Relaxed point defects in Cu3NbSe2S2 (Cmm2)

Each is one defect in a periodic cell, named by the atoms that it adds and removes. Nearby atoms may have rearranged, and its site needn't be the most stable one. Unless it was free, the lattice is the bulk crystal's, which may come from another functional.

One interstitial Nb atom (Cu18Nb7S12Se12, charge +3), loosely relaxed in r2SCAN:
49
Lattice="0 8.0042 -5.5685 0 -8.0042 -5.5685 -11.645 4.0021 0" pbc="T T T"
S -3.876 2.029 -9.878
S -7.775 1.913 -9.759
S -11.63 5.903 -9.773
S -11.614 2.131 -9.748
Cu -5.771 1.873 -8.628
Cu -1.981 1.883 -8.628
Cu -1.936 -1.966 -8.523
Nb -3.877 3.911 -8.48
Nb -7.785 0.028 -8.389
Cu -9.687 2.043 -8.44
Nb -11.627 4.023 -8.391
Cu -9.717 6.034 -8.443
Se -1.877 -3.95 -7.03
Se -9.782 0.044 -6.978
Se -5.727 0.013 -7.032
Se -2.041 0.023 -7.034
Se -9.628 4.046 -6.978
Se -5.87 4.103 -6.964
Se -1.879 4.105 -6.962
Se -9.808 8.047 -7.01
Nb -3.879 6.117 -6.879
Cu -3.881 -4.146 -5.679
Cu -11.573 -4.005 -5.569
Cu -7.752 0.056 -5.588
Cu -0.025 0.057 -5.592
Cu -3.872 3.755 -5.601
Cu -7.846 8.017 -5.567
S -3.882 5.913 -4.279
S -7.829 -1.842 -4.216
S -7.766 1.919 -4.174
S 0.001 1.921 -4.178
S -11.574 2.163 -4.224
S -7.801 6.141 -4.187
S -3.878 2.065 -4.123
S -3.88 -1.979 -4
Cu -5.951 -2.041 -2.989
Cu -1.803 -2.044 -2.994
Cu -5.836 6.036 -2.966
Cu -5.841 2.045 -2.912
Cu -9.684 2.052 -2.877
Cu -1.917 2.059 -2.917
Cu -9.719 6.054 -2.878
Nb -7.81 0.031 -2.839
Nb -11.6 4.039 -2.843
Nb -3.882 4.024 -2.85
Se -5.89 4.047 -1.466
Se -5.785 0.058 -1.38
Se -1.986 0.06 -1.39
Se -9.609 4.047 -1.438

One interstitial Nb atom (Cu18Nb7S12Se12, charge +4, atomic moments summing to 0.8 μB), relaxed in r2SCAN:
49
Lattice="0 8.0042 -5.5685 0 -8.0042 -5.5685 -11.645 4.0021 0" pbc="T T T"
Cu -0.013 0.02 -11.116
S -7.781 1.866 -9.73
S -11.61 2.136 -9.736
S -3.88 2.062 -9.717
S -11.633 5.875 -9.702
Cu -1.885 -2.103 -8.538
Cu -5.865 2.085 -8.518
Cu -1.917 2.056 -8.496
Nb -7.776 0.002 -8.352
Cu -9.693 2.01 -8.444
Nb -11.63 3.995 -8.351
Nb -3.876 3.979 -8.403
Cu -9.709 6.003 -8.42
Se -1.862 -4.069 -7.052
Se -9.796 0.01 -6.995
Se -9.612 4 -6.99
Se -5.894 4.062 -7.044
Se -1.862 4.05 -7.035
Se -5.719 0.009 -6.94
Se -2.045 -0.026 -6.941
Se -9.771 7.995 -6.95
Cu -3.867 -4.183 -5.638
Cu -3.879 4.19 -5.637
Cu -7.833 0.009 -5.541
Cu -11.582 3.996 -5.54
Cu -7.76 7.986 -5.548
Nb -3.881 -0.003 -5.249
S -3.869 -2.181 -4.305
S -3.898 2.178 -4.308
S -7.801 -1.887 -4.175
S -7.802 1.891 -4.158
S -11.601 2.111 -4.158
S -11.611 5.888 -4.174
S -3.882 5.94 -4.145
S -7.784 6.129 -4.14
Cu -5.824 -1.962 -2.961
Cu -1.948 1.953 -2.971
Cu -1.932 -1.968 -2.945
Cu -5.831 1.96 -2.941
Cu -5.86 5.925 -2.937
Cu -9.702 6.008 -2.853
Nb -7.783 -0.002 -2.8
Cu -9.699 2.005 -2.823
Nb -11.627 4.003 -2.799
Nb -3.886 4.02 -2.835
Se -5.896 3.944 -1.461
Se -5.729 -0.006 -1.439
Se -2.038 0.001 -1.443
Se -9.64 4.016 -1.379

One interstitial Nb atom (Cu18Nb7S12Se12, charge +2, atomic moments summing to 2.5 μB), loosely relaxed in r2SCAN:
49
Lattice="0 8.0042 -5.5685 0 -8.0042 -5.5685 -11.645 4.0021 0" pbc="T T T"
S -3.879 2.089 -9.854
S -7.79 1.91 -9.755
S -11.628 5.907 -9.766
S -11.621 2.137 -9.745
Cu -5.804 1.95 -8.563
Cu -1.961 1.942 -8.567
Cu -1.929 -1.968 -8.491
Nb -3.879 3.954 -8.486
Nb -7.785 0.026 -8.388
Cu -9.7 2.029 -8.44
Nb -11.63 4.025 -8.39
Cu -9.718 6.033 -8.449
Se -1.868 -3.959 -7.048
Se -9.79 0.032 -6.977
Se -5.741 0.024 -7.018
Se -2.028 0.024 -7.017
Se -9.624 4.037 -6.984
Se -5.897 4.002 -7.027
Se -1.863 4.009 -7.026
Se -9.802 8.032 -7.013
Nb -3.881 6.243 -6.721
Cu -3.874 -4.038 -5.668
Cu -3.88 3.681 -5.663
Cu -11.567 -3.995 -5.569
Cu -0.009 0.049 -5.589
Cu -7.762 0.056 -5.587
Cu -7.846 8.018 -5.566
S -3.88 -2.076 -4.19
S -7.822 -1.842 -4.212
S -7.765 1.913 -4.173
S -11.583 2.154 -4.214
S -11.633 5.909 -4.177
S -3.883 5.978 -4.198
S -7.793 6.141 -4.179
S -3.88 2.056 -4.126
Cu -5.905 -2.087 -3.045
Cu -1.856 -2.08 -3.046
Cu -9.679 2.032 -2.887
Cu -5.844 2.047 -2.911
Cu -1.913 2.052 -2.928
Nb -3.88 4.027 -2.879
Cu -9.714 6.038 -2.875
Cu -5.838 6.04 -2.928
Nb -7.787 0.018 -2.831
Nb -11.613 4.02 -2.834
Se -5.889 4.047 -1.477
Se -5.79 0.095 -1.367
Se -1.972 0.103 -1.375
Se -9.605 4.03 -1.442

S in place of one Cu atom (Cu17Nb6S13Se12, charge +1), relaxed in r2SCAN:
48
Lattice="0 8.0042 -5.5685 0 -8.0042 -5.5685 -11.645 4.0021 0" pbc="T T T"
S -7.825 1.893 -9.68
S -3.992 2.11 -9.734
S -11.574 2.124 -9.65
S -10.529 6.182 -9.211
Cu -1.865 -1.956 -8.437
Cu -2.153 1.86 -8.377
Cu -5.895 2.073 -8.428
Nb -3.867 4.01 -8.391
Nb -11.499 4.102 -8.355
Nb -7.744 -0.004 -8.345
Cu -9.728 1.953 -8.307
Se -1.839 -4.008 -7.005
Se -5.693 0.046 -7.01
Se -1.842 3.929 -7.011
Se -5.867 4.078 -6.985
Se -9.727 -0.066 -6.907
Se -1.913 -0.038 -6.936
Se -9.566 3.857 -6.857
Se -9.709 8.087 -6.944
Cu -3.864 -4.013 -5.578
Cu -11.557 3.926 -5.563
Cu -3.847 4.013 -5.573
Cu -0.101 7.793 -5.623
Cu -7.663 0.036 -5.544
Cu -7.741 8.015 -5.53
S -0.673 -6.261 -4.541
S -3.799 -2.125 -4.19
S -7.54 -1.805 -4.203
S -3.862 2.135 -4.174
S -11.602 5.872 -4.178
S -3.807 5.914 -4.174
S -7.725 1.915 -4.139
S -11.575 2.085 -4.149
S -7.728 6.13 -4.15
Cu -1.869 -2.08 -2.914
Cu -5.713 -1.932 -2.863
Cu -5.79 2.036 -2.872
Cu -1.918 1.999 -2.921
Cu -9.682 5.987 -2.87
Cu -5.758 6.047 -2.91
Nb -7.71 0.012 -2.798
Cu -9.654 2.009 -2.837
Nb -11.628 3.993 -2.826
Nb -3.841 4.028 -2.826
Se -2.057 -0.059 -1.506
Se -5.707 0.067 -1.385
Se -9.652 4.002 -1.377
Se -5.86 4.05 -1.439

S in place of one Nb atom (Cu18Nb5S13Se12, charge +1, atomic moments summing to 1.6 μB), loosely relaxed in r2SCAN:
48
Lattice="0 8.0042 -5.5685 0 -8.0042 -5.5685 -11.645 4.0021 0" pbc="T T T"
S -7.771 1.971 -9.688
S -3.923 2.13 -9.739
S -0.002 2.032 -9.641
S -11.388 2.718 -9.525
Cu -1.912 1.876 -8.557
Cu -1.696 -1.919 -8.54
Cu -9.803 5.945 -8.48
Nb -7.784 0.06 -8.355
Cu -5.839 2.04 -8.418
Nb -3.918 4.012 -8.378
Cu -9.556 2.282 -8.242
Se -1.895 -0.026 -7.142
Se -1.893 3.925 -7.051
Se -5.895 -3.942 -6.981
Se -5.756 0.041 -6.975
Se -9.799 0.11 -6.972
Se -5.917 4.041 -6.957
Se -9.787 8.079 -6.97
Se -1.872 -3.937 -6.928
Se -9.725 4.203 -6.939
Cu -0.045 -0.043 -5.685
Cu -3.884 4.029 -5.551
Cu -0.009 -7.633 -5.516
Cu -3.898 -3.951 -5.547
Cu -7.772 0.047 -5.544
Cu -7.795 8.086 -5.533
S -0.453 4.963 -4.502
S -0.017 -1.866 -4.166
S -0.04 1.842 -4.189
S -3.881 5.942 -4.153
S -3.895 -2.082 -4.123
S -7.797 -1.841 -4.131
S -7.766 1.933 -4.138
S -3.88 2.173 -4.116
S -7.801 6.185 -4.142
Cu -5.841 -1.958 -2.856
Cu -1.939 -2.016 -2.855
Cu -9.707 2.052 -2.875
Cu -9.765 6.084 -2.887
Cu -5.836 6.056 -2.89
Nb -7.783 0.044 -2.781
Nb -0.02 0.002 -2.805
Cu -1.942 2.045 -2.844
Cu -5.824 2.055 -2.848
Nb -3.868 4.074 -2.784
Se -5.772 0.05 -1.386
Se -2 0.017 -1.37
Se -9.666 4.094 -1.398

S in place of one Nb atom (Cu18Nb5S13Se12, charge +3, atomic moments summing to 1.6 μB), loosely relaxed in r2SCAN:
48
Lattice="0 8.0042 -5.5685 0 -8.0042 -5.5685 -11.645 4.0021 0" pbc="T T T"
Cu -0.045 0.015 -11.05
S -0.119 -1.787 -9.783
S -7.839 1.885 -9.773
S -3.897 2.101 -9.798
S -0.029 1.764 -9.739
Cu -9.899 1.952 -8.668
Cu -1.851 1.958 -8.595
Cu -1.893 -1.955 -8.505
Cu -5.839 1.977 -8.537
Nb -7.815 0.038 -8.369
Nb -3.884 3.971 -8.43
Cu -9.918 5.766 -8.429
Se -1.985 0.028 -7.277
S -10.269 3.735 -7.25
Se -1.846 3.984 -7.083
Se -1.887 -3.951 -7.031
Se -9.865 0.048 -7.032
Se -5.781 0.033 -7.007
Se -5.831 3.864 -6.97
Se -5.863 7.934 -7.011
Se -9.917 8.041 -7.048
Se -8.593 4.912 -6.704
Cu -0.296 -0.025 -5.675
Cu -3.917 -3.993 -5.604
Cu -7.825 0.021 -5.592
Cu -3.796 3.951 -5.586
Cu -7.888 7.971 -5.585
S -7.852 -1.894 -4.275
S -3.953 -2.132 -4.183
S -0.073 -1.86 -4.233
S -0.058 1.847 -4.23
S -7.804 1.86 -4.161
S -3.915 2.083 -4.16
S -3.916 5.859 -4.196
S -7.794 6.123 -4.072
Cu -5.916 -2.055 -2.949
Cu -2 -1.984 -2.938
Cu -5.875 1.943 -2.876
Cu -9.754 2.021 -2.943
Cu -1.969 2.004 -2.909
Cu -9.777 6.028 -2.896
Cu -5.828 6.033 -2.861
Nb -7.873 -0.061 -2.846
Nb -0.055 -0.004 -2.837
Nb -3.928 3.989 -2.835
Se -2.057 0.002 -1.435
Se -9.703 4.013 -1.425
Se -5.938 3.977 -1.439

S in place of one Nb atom (Cu18Nb5S13Se12, charge -1), loosely relaxed in r2SCAN:
48
Lattice="0 8.0042 -5.5685 0 -8.0042 -5.5685 -11.645 4.0021 0" pbc="T T T"
Cu -0.024 0.016 -10.743
S -7.819 1.923 -9.767
S -3.844 2.071 -9.76
Cu -1.731 -1.793 -8.487
Cu -1.691 1.769 -8.497
Cu -5.846 2.011 -8.549
Cu -9.966 2.25 -8.488
Cu -9.966 5.772 -8.47
Nb -7.83 0.058 -8.397
Nb -3.836 3.942 -8.399
S -11.629 4.006 -8.382
Se -1.859 -3.975 -7.015
Se -5.797 0.036 -7.016
Se -9.83 0.058 -7.006
Se -5.867 3.969 -7.016
Se -1.84 3.953 -7.005
Se -9.809 7.967 -7.01
Se -2.175 -0.008 -6.886
Se -9.443 4.006 -6.876
Cu -11.628 3.984 -5.781
Cu -3.865 -4.046 -5.583
Cu -7.798 -0.014 -5.581
Cu -3.859 4.017 -5.582
Cu -7.795 8.023 -5.583
S 0.001 -5.837 -4.417
S -0.02 5.865 -4.411
S -3.868 -2.161 -4.168
S -7.807 -1.921 -4.187
S -7.785 1.862 -4.155
S -0.023 1.861 -4.203
S -11.641 2.135 -4.195
S -3.887 2.139 -4.159
S -3.863 5.919 -4.181
S -7.799 6.157 -4.161
Cu -5.843 -2.047 -2.929
Cu -1.921 -2.026 -2.872
Cu -9.715 2.003 -2.864
Cu -5.844 2 -2.886
Cu -1.95 1.995 -2.878
Cu -9.758 6.041 -2.879
Cu -5.835 6.048 -2.919
Nb -7.808 -0.05 -2.828
Nb -0.01 0 -2.826
Nb -3.863 4.046 -2.827
Se -5.783 -0.026 -1.441
Se -1.992 -0.009 -1.408
Se -9.671 4.021 -1.412
Se -5.885 4.023 -1.438

S in place of one Nb atom (Cu18Nb5S13Se12, charge -3), loosely relaxed in r2SCAN:
48
Lattice="0 8.0042 -5.5685 0 -8.0042 -5.5685 -11.645 4.0021 0" pbc="T T T"
Cu -0.008 -0.01 -10.897
S -7.795 1.939 -9.787
S -3.863 2.106 -9.764
Cu -1.9 -1.828 -8.597
Cu -9.782 2.13 -8.593
Cu -1.852 1.87 -8.524
Cu -5.842 2.041 -8.544
Cu -9.794 5.92 -8.53
Nb -7.804 0.063 -8.41
Nb -3.84 3.973 -8.402
S -11.635 3.17 -7.705
Se -1.876 -3.992 -7.015
Se -9.779 0.012 -7.008
Se -5.767 0.059 -7.036
Se -5.884 4.011 -7.02
Se -1.852 3.986 -7.008
Se -9.78 7.99 -7.02
Se -2.251 0.055 -6.922
Se -9.419 4.079 -6.93
Cu -3.867 -4.019 -5.589
Cu -7.769 -0.016 -5.591
Cu -0.014 0.051 -5.616
Cu -3.855 4.053 -5.598
Cu -7.779 8.047 -5.599
S -0.024 5.89 -4.432
S -0.006 -6.011 -4.264
S -3.852 -2.125 -4.175
S -7.767 -1.892 -4.193
S -7.775 1.882 -4.171
S -0.003 1.89 -4.164
S -3.876 2.163 -4.176
S -3.879 5.94 -4.208
S -7.774 6.161 -4.181
S 0.001 -1.856 -4.136
Cu -5.807 -2.003 -2.938
Cu -9.695 2.024 -2.855
Cu -5.824 2.032 -2.903
Cu -1.959 1.998 -2.872
Cu -9.692 6.006 -2.867
Cu -5.82 6.064 -2.931
Cu -1.942 -1.984 -2.841
Nb -7.78 -0.025 -2.834
Nb -0.002 0.013 -2.781
Nb -3.86 4.063 -2.836
Se -5.743 0.011 -1.446
Se -2.002 0.022 -1.384
Se -9.649 4.023 -1.383
Se -5.889 4.05 -1.449

S in place of one Nb atom (Cu18Nb5S13Se12, charge -5), loosely relaxed in r2SCAN:
48
Lattice="0 8.0042 -5.5685 0 -8.0042 -5.5685 -11.645 4.0021 0" pbc="T T T"
Cu -0.164 0.011 -9.907
S -7.785 2.001 -9.669
S -3.901 2.018 -9.735
Cu -9.903 5.914 -9.359
Cu -1.867 -1.84 -8.476
Cu -1.821 1.707 -8.486
Cu -5.83 1.974 -8.468
Cu -9.912 2.143 -8.492
Nb -7.826 0.063 -8.392
Nb -3.863 3.906 -8.404
Se -1.951 -4.048 -7.056
Se -9.826 -0.022 -7.042
Se -5.766 -0.02 -7.021
Se -1.877 3.934 -7.014
Se -5.903 3.965 -7.015
Se -9.558 5.777 -7.012
Se -2.17 -0.044 -6.91
Se -9.753 8.539 -6.756
S -9.598 3.498 -6.712
Cu -0.058 -0.223 -5.794
Cu -3.937 -4.143 -5.607
Cu -7.786 -0.102 -5.596
Cu -3.891 4.03 -5.6
Cu -7.688 8.221 -5.567
S -0.281 -5.843 -4.518
S -7.692 -2.035 -4.409
S -0.096 1.83 -4.292
S -3.89 -2.227 -4.22
S -0.035 -1.961 -4.199
S -7.795 1.697 -4.18
S -3.953 2.095 -4.226
S -3.897 5.881 -4.161
S -0.065 5.865 -4.237
S -7.765 6.213 -4.204
Cu -5.865 -2.115 -3.009
Cu -2.018 1.946 -2.967
Cu -9.677 2.087 -2.984
Cu -9.784 6.046 -3.025
Cu -1.956 -2.064 -2.906
Nb -0.045 -0.023 -2.92
Cu -5.891 1.841 -2.93
Nb -3.939 3.978 -2.857
Cu -5.865 5.996 -2.912
Nb -7.996 -0.262 -2.78
Se -9.662 4.091 -1.592
Se -5.821 -0.138 -1.511
Se -2.036 -0.045 -1.521
Se -5.967 3.915 -1.474

S in place of one Nb atom (Cu18Nb5S13Se12, charge +2, atomic moments summing to 0.8 μB), loosely relaxed in r2SCAN:
48
Lattice="0 8.0042 -5.5685 0 -8.0042 -5.5685 -11.645 4.0021 0" pbc="T T T"
Cu -0.033 0.012 -11.031
S -0.104 -1.815 -9.815
S -0.051 1.791 -9.768
S -7.851 1.883 -9.766
S -3.885 2.1 -9.812
Cu -9.91 1.934 -8.641
Cu -1.842 1.944 -8.564
Cu -1.846 -1.948 -8.486
Cu -5.833 1.97 -8.549
Nb -7.813 0.034 -8.365
Nb -3.878 3.963 -8.438
Cu -9.945 5.783 -8.434
S -10.289 3.727 -7.255
Se -2.016 0.028 -7.247
Se -1.857 3.97 -7.067
Se -1.887 -3.955 -7.026
Se -9.857 0.032 -7.016
Se -5.774 0.031 -7.01
Se -5.835 3.872 -6.989
Se -9.913 8.055 -7.042
Se -8.618 4.917 -6.715
Cu -0.295 -0.032 -5.668
Cu -3.918 -3.991 -5.609
Cu -7.81 0.014 -5.591
Cu -3.822 3.983 -5.588
Cu -7.886 7.971 -5.584
S -7.847 -1.896 -4.272
S -3.947 -2.133 -4.185
S -0.075 -1.861 -4.231
S -0.063 1.848 -4.233
S -7.811 1.858 -4.168
S -3.91 2.1 -4.177
S -3.904 5.872 -4.192
S -7.79 6.124 -4.076
Cu -5.911 -2.056 -2.947
Cu -2.002 -1.989 -2.914
Cu -5.872 1.949 -2.894
Cu -9.755 2.024 -2.938
Cu -1.972 2 -2.906
Cu -9.774 6.017 -2.898
Cu -5.821 6.032 -2.868
Nb -7.874 -0.06 -2.848
Nb -0.057 -0.003 -2.834
Nb -3.919 3.998 -2.841
Se -5.932 3.985 -1.452
Se -5.865 -0.067 -1.448
Se -2.056 0.01 -1.433
Se -9.703 3.999 -1.428

S in place of one Nb atom (Cu18Nb5S13Se12, charge -2, atomic moments summing to 0.8 μB), loosely relaxed in r2SCAN:
48
Lattice="0 8.0042 -5.5685 0 -8.0042 -5.5685 -11.645 4.0021 0" pbc="T T T"
Cu -0.006 0.014 -10.907
S -7.779 1.923 -9.785
S -3.872 2.12 -9.765
Cu -1.917 -1.875 -8.577
Cu -9.754 2.097 -8.588
Cu -9.82 5.936 -8.55
Cu -1.834 1.917 -8.546
Cu -5.839 2.04 -8.525
Nb -7.785 0.045 -8.412
Nb -3.854 3.987 -8.401
S -11.635 3.109 -7.652
Se -1.881 -3.982 -7.023
Se -9.77 0.013 -7.019
Se -5.757 0.049 -7.03
Se -2.173 0.113 -6.974
Se -5.892 4.015 -7.02
Se -1.862 3.998 -7.008
Se -9.481 4.124 -6.976
Se -9.778 8 -7.017
Cu -3.872 -4.003 -5.592
Cu -7.767 -0.012 -5.593
Cu -0.006 0.057 -5.574
Cu -3.869 4.03 -5.596
Cu -7.777 8.033 -5.597
S -0.016 5.964 -4.407
S -0.005 -6.057 -4.237
S -3.861 -2.117 -4.178
S -7.765 -1.887 -4.189
S -7.776 1.883 -4.179
S -0.002 1.895 -4.152
S -3.884 2.143 -4.18
S -3.884 5.919 -4.209
S -7.762 6.147 -4.186
S -0.001 -1.855 -4.129
Cu -5.809 -1.993 -2.926
Cu -1.948 -1.98 -2.852
Cu -9.694 2.023 -2.865
Cu -5.832 2.024 -2.904
Cu -1.96 1.998 -2.879
Cu -9.684 6 -2.879
Cu -5.814 6.048 -2.921
Nb -7.781 -0.017 -2.834
Nb -0.002 0.015 -2.772
Nb -3.872 4.042 -2.839
Se -5.749 0.012 -1.445
Se -2.012 0.02 -1.395
Se -9.637 4.019 -1.397
Se -5.895 4.038 -1.447

S in place of one Nb atom (Cu18Nb5S13Se12, charge -4, atomic moments summing to 0.8 μB), loosely relaxed in r2SCAN:
48
Lattice="0 8.0042 -5.5685 0 -8.0042 -5.5685 -11.645 4.0021 0" pbc="T T T"
Cu -0.207 0.04 -10.02
S -7.786 1.99 -9.676
S -3.891 2.027 -9.741
Cu -1.928 -1.89 -8.482
Cu -1.848 1.701 -8.473
Cu -5.826 1.971 -8.479
Cu -9.858 2.112 -8.488
Nb -7.814 0.046 -8.404
Nb -3.855 3.908 -8.4
Se -9.812 -0.039 -7.053
Se -1.942 -4.05 -7.045
Se -5.761 -0.026 -7.038
Se -1.876 3.931 -6.998
Se -5.901 3.959 -7.013
Se -9.61 5.738 -7.047
Se -2.178 -0.058 -6.928
Se -9.739 8.516 -6.794
S -9.728 3.506 -6.737
Cu -0.123 -0.216 -5.738
Cu -3.928 -4.121 -5.6
Cu -7.772 -0.101 -5.614
Cu -3.888 4.012 -5.597
Cu -7.693 8.208 -5.577
S -0.26 -5.821 -4.448
S -7.666 -2.016 -4.4
S -0.116 1.811 -4.276
S -3.88 -2.215 -4.2
S -0.039 -1.959 -4.167
S -7.788 1.718 -4.209
S -3.938 2.089 -4.216
S -3.9 5.872 -4.173
S -0.051 5.929 -4.18
S -7.768 6.205 -4.228
Cu -9.866 -2.121 -3.846
Cu -5.85 -2.106 -2.985
Cu -9.657 2.105 -2.99
Cu -9.782 6.033 -3.042
Cu -1.956 -2.06 -2.868
Nb -0.041 -0.028 -2.877
Cu -5.892 1.875 -2.948
Cu -2.021 1.931 -2.929
Nb -3.927 3.975 -2.853
Cu -5.865 5.988 -2.933
Nb -7.959 -0.215 -2.801
Se -9.636 4.096 -1.585
Se -5.813 -0.107 -1.523
Se -2.035 -0.049 -1.468
Se -5.956 3.931 -1.473

Se in place of one Cu atom (Cu17Nb6S12Se13, charge +1), relaxed in r2SCAN:
48
Lattice="0 8.0042 -5.5685 0 -8.0042 -5.5685 -11.645 4.0021 0" pbc="T T T"
S -0.746 1.702 -10.111
S -7.835 1.878 -9.699
S -4.008 2.109 -9.722
S -11.585 2.115 -9.646
Se -10.439 6.277 -9.245
Cu -1.867 -1.965 -8.423
Nb -7.746 -0.01 -8.353
Cu -5.915 2.076 -8.436
Nb -3.875 4.004 -8.383
Nb -11.516 4.091 -8.358
Cu -2.173 1.846 -8.349
Cu -9.726 1.955 -8.317
Se -1.83 -4.014 -6.991
Se -5.692 0.052 -7.024
Se -1.852 3.923 -7.001
Se -5.876 4.077 -6.979
Se -9.708 8.087 -6.971
Se -9.719 -0.059 -6.913
Se -1.919 -0.052 -6.923
Se -9.575 3.857 -6.864
Cu -3.862 -4.02 -5.572
Cu -7.644 0.077 -5.554
Cu -11.557 3.925 -5.562
Cu -3.855 4.017 -5.565
Cu -0.107 7.786 -5.618
Cu -7.737 7.986 -5.538
S -3.801 -2.134 -4.186
S -7.525 -1.782 -4.216
S -11.569 2.082 -4.152
S -3.858 2.136 -4.169
S -11.607 5.866 -4.173
S -3.808 5.916 -4.167
S -7.702 1.939 -4.141
S -7.729 6.116 -4.147
Cu -1.867 -2.094 -2.919
Cu -5.713 -1.933 -2.855
Cu -9.635 2.029 -2.855
Cu -5.779 2.046 -2.86
Cu -1.917 1.995 -2.912
Cu -9.687 5.985 -2.867
Cu -5.76 6.042 -2.908
Nb -7.688 0.036 -2.807
Nb -11.631 3.985 -2.826
Nb -3.837 4.029 -2.818
Se -2.059 -0.073 -1.512
Se -5.699 0.069 -1.383
Se -9.657 3.996 -1.375
Se -5.86 4.051 -1.427

Se in place of one Nb atom (Cu18Nb5S12Se13, charge -1), loosely relaxed in r2SCAN:
48
Lattice="0 8.0042 -5.5685 0 -8.0042 -5.5685 -11.645 4.0021 0" pbc="T T T"
Cu -0.003 -0.003 -10.994
S -7.787 1.911 -9.741
S -3.859 2.09 -9.741
Cu -1.846 -1.892 -8.462
Cu -1.837 1.883 -8.471
Cu -5.823 1.998 -8.487
Cu -9.807 2.116 -8.47
Cu -9.799 5.897 -8.462
Nb -7.793 0.032 -8.385
Se -0.004 0.001 -8.38
Nb -3.855 3.968 -8.385
Se -1.858 -3.988 -7
Se -9.796 0.029 -6.992
Se -5.767 0.01 -7
Se -5.881 3.989 -7.001
Se -1.853 3.975 -6.993
Se -9.786 7.991 -7.002
Se -2.176 -0.002 -6.879
Se -9.476 4.004 -6.88
Cu -0.003 -0.004 -5.689
Cu -3.865 -4.029 -5.573
Cu -7.782 -0.02 -5.572
Cu -3.867 4.022 -5.572
Cu -7.781 8.029 -5.572
S -11.64 -1.937 -4.321
S -0.009 5.938 -4.319
S -3.873 -2.144 -4.164
S -7.787 -1.906 -4.17
S -7.77 1.868 -4.165
S -0.01 1.873 -4.191
S -11.639 2.128 -4.189
S -3.877 2.133 -4.167
S -3.865 5.908 -4.17
S -7.777 6.144 -4.164
Cu -5.829 -2.025 -2.908
Cu -1.927 -2.023 -2.882
Cu -9.705 2.006 -2.883
Cu -5.823 2.001 -2.89
Cu -1.942 1.998 -2.885
Cu -9.723 6.026 -2.883
Cu -5.822 6.024 -2.907
Nb -7.783 -0.025 -2.818
Nb -0.002 0.001 -2.828
Nb -3.864 4.028 -2.82
Se -5.762 -0.011 -1.435
Se -1.998 -0.009 -1.418
Se -9.651 4.013 -1.417
Se -5.888 4.011 -1.431

Se in place of one Nb atom (Cu18Nb5S12Se13, charge -3), loosely relaxed in r2SCAN:
48
Lattice="0 8.0042 -5.5685 0 -8.0042 -5.5685 -11.645 4.0021 0" pbc="T T T"
Cu -0.014 0.02 -10.871
S -7.757 1.909 -9.817
S -3.851 2.121 -9.789
Cu -1.946 -1.917 -8.619
Cu -9.735 2.011 -8.648
Cu -5.818 2.028 -8.562
Cu -1.857 1.902 -8.548
Cu -9.798 5.948 -8.548
Nb -7.778 0.045 -8.418
Nb -3.841 3.981 -8.414
Se -11.616 3.233 -7.713
Se -1.886 -3.963 -7.037
Se -9.763 0.033 -7.025
Se -5.748 0.049 -7.042
Se -5.887 4 -7.044
Se -1.863 3.988 -7.01
Se -9.783 8.003 -7.018
Se -2.281 0.08 -6.935
Se -9.371 4.135 -6.919
Cu -3.873 -3.995 -5.601
Cu -7.754 0.009 -5.597
Cu -3.872 4.021 -5.606
Cu -7.781 8.01 -5.607
Cu -11.643 4.039 -5.482
S -0.031 5.893 -4.454
S -0.006 -5.967 -4.282
S -3.849 -2.109 -4.179
S -7.776 -1.878 -4.216
S -7.775 1.896 -4.167
S -3.883 2.135 -4.175
S -3.915 5.911 -4.227
S -7.778 6.134 -4.177
S -0.005 1.899 -4.126
S -11.637 2.156 -4.091
Cu -5.818 -2.006 -2.968
Cu -5.829 2.008 -2.896
Cu -1.965 2 -2.863
Cu -9.691 6.006 -2.853
Cu -5.831 6.037 -2.923
Cu -1.952 -1.967 -2.822
Nb -7.788 -0.023 -2.841
Cu -9.676 2.053 -2.822
Nb -3.884 4.043 -2.845
Nb -0.003 0.025 -2.725
Se -5.748 -0.015 -1.453
Se -2.022 0.035 -1.36
Se -5.903 4.031 -1.444
Se -9.637 4.043 -1.349

Se in place of one Nb atom (Cu18Nb5S12Se13, charge -5), loosely relaxed in r2SCAN:
48
Lattice="0 8.0042 -5.5685 0 -8.0042 -5.5685 -11.645 4.0021 0" pbc="T T T"
Cu -0.002 0.086 -10.385
S -7.697 1.99 -9.968
S -3.878 2.055 -9.776
Cu -9.882 2.094 -9.337
Cu -5.86 2.002 -8.588
Cu -9.917 5.912 -8.614
Cu -1.269 -1.074 -8.499
Cu -1.771 1.726 -8.505
Nb -3.868 3.915 -8.411
Nb -8.019 0.222 -8.325
Se -5.847 0.073 -7.071
Se -1.978 -3.966 -7.026
Se -9.565 2.156 -6.99
Se -5.925 3.949 -7.044
Se -1.918 3.996 -7.009
Se -9.817 8.015 -7.045
Se -2.219 0.107 -6.808
Se -9.773 -0.55 -6.713
Se -9.54 4.548 -6.697
Cu -0.111 0.217 -5.691
Cu -3.949 -4.079 -5.606
Cu -3.952 4.042 -5.595
Cu -7.8 8.067 -5.582
Cu -7.694 -0.212 -5.547
S -0.243 5.926 -4.567
S -0.07 -5.804 -4.325
S -3.914 -2.182 -4.19
S -0.086 -1.825 -4.242
S -7.768 1.792 -4.161
S -3.948 2.161 -4.166
S -4.047 5.913 -4.224
S -7.855 6.27 -4.159
S -7.76 -2.004 -4.112
S -0.086 1.962 -4.117
Cu -9.771 1.971 -2.968
Cu -5.811 -2.047 -2.883
Cu -1.996 -2.001 -2.896
Nb -0.072 0.016 -2.851
Cu -5.861 1.984 -2.862
Cu -2.035 2.032 -2.855
Cu -9.722 5.921 -2.934
Cu -5.954 6.106 -2.932
Nb -7.804 -0.086 -2.812
Nb -3.951 4.087 -2.844
Se -2.077 0.006 -1.466
Se -9.691 3.926 -1.512
Se -5.983 4.034 -1.453
Se -5.759 -0.036 -1.425
